Monoclinic Fr2Au6SeS3 from first principles

This crystal was derived from FrAu3Se2 (P-3m1; itself a constructed crystal) by replacing 75% of the Se by S in an ordered pattern.

How was it computed?
The DFT code relaxed the cell in PBEsol, with the DFT code's soft PAW datasets, plane waves to 480 eV, Gaussian smearing of 0.02 eV. That geometry also served for the hybrid HSE06.

Computing times, on virtual CPUs of a shared AMD EPYC server
Method | k-points | One run
PBEsol | 5×5×5 | 4 min on 1 CPU
r2SCAN | 5×5×5 | 82 s on 2 CPUs
HSE06 | 3×3×3 | 80 s on 4 CPUs
r2SCAN0 | 3×3×3 | 97 s on 4 CPUs
One run is the wall time to compute the 12-atom cell from scratch, at fixed geometry with those k-points, plus any analysis of its bands, orbitals and charges, which differs between methods.

The formation energy's elemental references include the S8 molecule.

What does the calculation predict?
Property | Method and value
Band gap (eV) | PBEsol gives 1.71, HSE06 gives 2.54
Formation energy (eV/atom) | PBEsol gives −0.418
Volume per atom (Å³) | PBEsol gives 29.63
Bulk modulus (GPa) | PBEsol gives 12

In PBEsol the gap is direct in this ordered cell; the valence edge is mainly Au d and Au s. r2SCAN0 typically makes a semiconductor's gap 0.7 eV too wide. The hybrid r2SCAN0 in a DFT program disagrees on the band gap, giving 3.40 eV. r2SCAN in a DFT program disagrees on the formation energy, giving −0.555 eV/atom. The machine-learned potential PET-MAD-S 1.6+D3(BJ) has no result, as it relaxes the crystal to another structure.

What is known of its stability?
At 0 K, PBEsol finds a vibration that is very soft or unstable, though r2SCAN in a DFT program finds no imaginary vibration at the zone centre.

Where are the atoms?
The crystal is monoclinic (Cm). Its primitive cell in POSCAR format:
Fr2Au6SeS3
1.0
6.1863 0 0
3.0932 5.358 5.3732
-3.0932 -5.3475 5.3627
S Se Au Fr
3 1 6 2
Direct
0.6601 0.4468 0.767
0.6721 0.9401 0.2844
0.3329 0.5458 0.2116
0.3338 0.075 0.7426
0.5021 0.2433 0.2475
0.4988 0.7527 0.7502
0.4964 0.4955 0.9891
0.5055 0.0021 0.5071
0.9972 0.4955 0.9891
0.9995 0.0021 0.5071
0.0106 0.9935 0.0147
0.991 0.5075 0.4896